Relaxed structures: Ag3In with Sb on 2 of 5 In sites

The cell and atoms relaxed within their starting symmetry. The learned potential PET-MAD chose the sites of any additives.

The crystal (Ag15In3Sb2), relaxed in r2SCAN:
{"group": "C2/m", "cell": {"a": 17.915, "b": 5.976, "c": 7.302, "beta": 105.96}, "sites": [["Ag", "2a", 0, 0, 0], ["Ag", "4f", 0.25, 0.25, 0.5], ["Ag", "4i", 0.0982, 0.5, 0.3946], ["Ag", "4i", 0.1988, 0, 0.7952], ["Ag", "8j", 0.0492, 0.2485, 0.6988], ["Ag", "8j", 0.1475, 0.2494, 0.102], ["In", "2b", 0, 0.5, 0], ["In", "4i", 0.0984, 0, 0.3983], ["Sb", "4i", 0.1999, 0.5, 0.8002]]}
